Relaxed crystal structures

CoN (P42/mmc), relaxed in r2SCAN:
{"group": "P4_2/mmc", "cell": {"a": 2.77, "c": 5.062}, "sites": [["Co", "2c", 0, 0.5, 0], ["N", "2e", 0, 0, 0.25]]}

CoS (R3m), relaxed in r2SCAN:
{"group": "R3m", "cell": {"a": 9.465, "c": 3.056}, "sites": [["Co", "9b", 0.914, 0.086, 0.475], ["S", "9b", 0.1134, 0.8866, 0.0103]]}

CoP (Pbca), relaxed in r2SCAN:
{"group": "Pbca", "cell": {"a": 5.957, "b": 4.903, "c": 6.498}, "sites": [["Co", "8c", 0.2026, 0.0212, 0.0981], ["P", "8c", 0.555, 0.1918, 0.1215]]}

CoP (P21/c), relaxed in r2SCAN:
{"group": "P2_1/c", "cell": {"a": 6.023, "b": 4.923, "c": 6.366, "beta": 95.34}, "sites": [["Co", "4e", 0.211, 0.0161, 0.1296], ["Co", "4e", 0.6942, 0.0195, 0.4323], ["P", "4e", 0.5638, 0.1801, 0.1251], ["P", "4e", 0.0381, 0.194, 0.3868]]}
